Relaxed surfaces of In4As3S (I-42m)

Miller indices refer to the conventional cell with roughly a = 6.2 Å, c = 12.4 Å. A slab's termination, or an adsorbate's site, needn't be the most stable one. Unless it was free, the lattice is the bulk crystal's, which may come from another functional.

A (101) slab (9 As, 12 In and 3 S atoms), relaxed in r2SCAN+rVV10 with the first 10 atoms held:
24
Lattice="6.1269 0 0 -3.0634 6.8307 0 0 0 30.0853" pbc="T T F"
In 1.53 4.758 11.963
S 0 2.709 12.646
In 1.53 0.66 13.329
As 3.063 5.437 14.015
In 4.597 3.386 14.697
As 3.063 1.335 15.384
In 1.534 6.115 16.071
As 0 4.064 16.753
In 1.53 2.011 17.439
S 3.063 6.792 18.122
S 0.08 5.454 7.533
As -0.191 1.22 8.329
In 1.056 3.472 8.491
In -1.574 6.209 9.183
As 3.141 4.046 10.001
In 4.625 1.892 10.501
As -0.038 6.781 11.315
In -1.493 4.764 18.811
As 3.06 2.731 19.418
In 4.579 0.778 20.334
As -0.053 5.478 20.889
In 1.595 3.424 21.569
In -2.479 5.665 22.171
As -0.051 1.439 22.394

A (215) slab (18 As, 24 In and 6 S atoms), relaxed in r2SCAN+rVV10 with the first 18 atoms held:
48
Lattice="11.4508 0 0 -3.2551 10.9784 0 0 0 25.0533" pbc="T T F"
In 0.801 7.095 10.591
As 5.702 2.582 10.816
In 3.248 3.556 11.043
S 4.894 10.024 11.272
In 5.699 0.021 11.499
As 7.341 6.487 11.728
In 4.889 7.466 11.955
As 9.789 2.951 12.183
In 7.334 3.927 12.414
As -2.47 10.392 12.639
In 9.781 0.388 12.866
S -0.023 6.856 13.095
In 8.978 7.831 13.322
As 2.424 3.319 13.551
In -0.028 4.299 13.779
As 1.616 10.761 14.007
In 2.417 0.759 14.237
As 4.063 7.225 14.462
As 4.43 9.016 7.018
As 9.328 1.907 7.882
In 2.587 10.724 7.936
S 6.665 5.269 7.965
In 4.714 6.795 8.276
As 8.427 9.265 8.362
In 6.893 2.605 8.471
In 6.077 10.35 8.639
As -0.617 5.757 8.863
In 8.434 6.761 9.277
S 1.632 2.199 9.635
In -0.763 3.262 9.668
As 0.907 9.669 9.843
In -1.604 10.629 10.089
As 3.263 6.116 10.376
In 1.629 8.271 14.749
S 6.422 3.645 14.76
In 4.09 4.598 15.233
As 8.749 0.259 15.351
In 5.976 8.704 15.466
As 8.121 7.273 15.808
In 10.87 1.539 16.196
In 5.962 1.25 16.308
As -0.89 4.132 16.296
S 1.61 0.369 16.648
In -1.422 8.777 16.687
In 7.573 4.598 17.119
In 1.321 5.347 17.178
As 0.968 8.019 17.28
As 3.632 4.449 17.734

A (211) slab (12 As, 16 In and 4 S atoms), relaxed in r2SCAN+rVV10 with the first 12 atoms held:
32
Lattice="7.4862 0 0 -0.0353 11.4507 0 0 0 24.7024" pbc="T T F"
In 4.968 7.364 10.515
S 2.472 8.18 10.849
In 3.735 3.272 11.186
As 1.236 4.09 11.517
In 2.464 10.63 11.85
As 0 0 12.185
In 1.228 6.545 12.517
As 6.215 7.361 12.854
In 7.475 2.455 13.189
S 4.979 3.271 13.522
In 6.207 9.813 13.859
As 3.708 10.631 14.19
As 1.021 5.575 7.396
In 2.308 0.692 7.529
In 3.023 3.762 7.691
S 7.352 1.684 8.432
In 0.691 7.659 8.832
As 6.003 9.065 8.758
In 7.303 4.062 9.2
As 4.826 4.937 9.504
In 6.142 0.027 9.892
As 3.637 0.842 10.131
In 4.911 5.686 14.589
As 2.444 6.756 14.877
In 3.975 1.585 15.14
As 1.49 2.465 15.417
In 0.84 4.934 15.878
S 7.294 10.025 16.147
In 7.152 0.981 16.477
In 2.589 9.294 16.54
As 5.93 4.876 16.943
As 5.231 2.518 17.322

A (305) slab (42 As, 56 In and 14 S atoms), relaxed in r2SCAN+rVV10:
112
Lattice="6.1269 0 0 0 47.7528 0 0 0 25.3066" pbc="T T F"
S 0.063 4.526 7.308
As 6.02 0.235 7.41
As 2.829 24.306 7.605
As 6.114 43.722 7.837
In 4.803 13.481 7.908
As 2.933 19.997 7.929
In 1.1 2.456 7.952
In 1.851 37.212 7.97
As 2.986 15.706 8.135
As 0.024 39.436 8.147
In 3.699 26.724 8.314
In 1.223 45.955 8.343
In 4.129 22.253 8.497
As 2.922 7.001 8.71
S 3.125 11.317 8.842
In 4.172 17.857 8.791
In 1.215 41.597 8.754
As 0.033 30.71 8.944
S 0.156 35.072 8.955
In 4.628 5.022 9.149
In 4.195 9.159 9.343
In 1.706 28.659 9.35
As 3.183 2.733 9.504
In 1.229 32.931 9.512
In 4.654 0.537 9.647
As 6.055 26.63 9.657
In 1.42 24.46 9.807
As 3.216 46.105 10.016
In 4.759 43.911 10.093
In 1.577 20.108 10.189
As 0.009 22.271 10.177
In 1.761 15.696 10.401
S 0.06 17.996 10.447
In 4.924 39.503 10.413
S 3.225 41.809 10.398
As 6.116 13.742 10.46
As 3.157 37.549 10.523
In 1.555 11.667 10.754
As 0.127 9.369 10.94
In 4.719 35.474 10.866
In 1.633 7.145 11.01
As 3.301 33.169 11.099
In 4.787 30.923 11.206
As 0.035 5.058 11.336
In 1.585 2.909 11.601
As 3.126 28.899 11.62
S 0.093 0.736 11.837
In 4.64 26.735 11.86
S 3.056 24.595 12.067
In 1.66 46.323 12.142
In 4.602 22.442 12.308
As 0.126 44.161 12.271
As 3.077 20.278 12.379
In 4.725 18.165 12.644
In 1.763 42.043 12.589
In 4.725 13.866 12.663
As 3.143 16.015 12.653
In 1.763 37.741 12.718
As 0.181 39.892 12.653
As 3.077 11.753 12.928
In 4.602 9.589 12.999
As 0.126 35.623 13.035
S 3.056 7.435 13.239
In 1.66 33.46 13.165
In 4.64 5.296 13.446
S 0.093 31.294 13.469
As 3.126 3.131 13.687
In 1.585 29.121 13.705
As 0.035 26.972 13.97
In 4.787 1.108 14.1
As 3.301 46.614 14.208
In 1.633 24.886 14.296
As 0.127 22.662 14.367
In 4.719 44.309 14.441
In 1.555 20.364 14.553
As 6.116 18.289 14.846
As 3.157 42.235 14.783
S 0.06 14.035 14.859
In 1.761 16.335 14.906
S 3.225 37.974 14.909
In 4.924 40.281 14.894
As 0.009 9.759 15.129
In 1.577 11.923 15.118
In 4.759 35.873 15.213
As 3.216 33.678 15.29
In 1.42 7.571 15.499
As 6.055 5.401 15.649
In 4.654 31.493 15.659
As 3.183 29.298 15.802
In 1.229 46.853 15.795
In 1.706 3.371 15.957
In 4.195 22.872 15.963
In 4.628 27.009 16.158
As 0.033 1.32 16.363
S 0.156 44.712 16.351
In 4.172 14.173 16.515
S 3.125 20.714 16.464
As 2.922 25.03 16.596
In 1.215 38.187 16.553
In 4.129 9.778 16.81
In 3.699 5.307 16.992
In 1.223 33.829 16.963
As 2.986 16.325 17.172
As 0.024 40.348 17.159
In 1.851 42.572 17.337
As 2.933 12.034 17.378
In 4.803 18.549 17.399
In 1.1 29.575 17.354
As 6.114 36.062 17.47
As 2.829 7.725 17.702
As 6.02 31.796 17.897
S 0.063 27.504 17.999
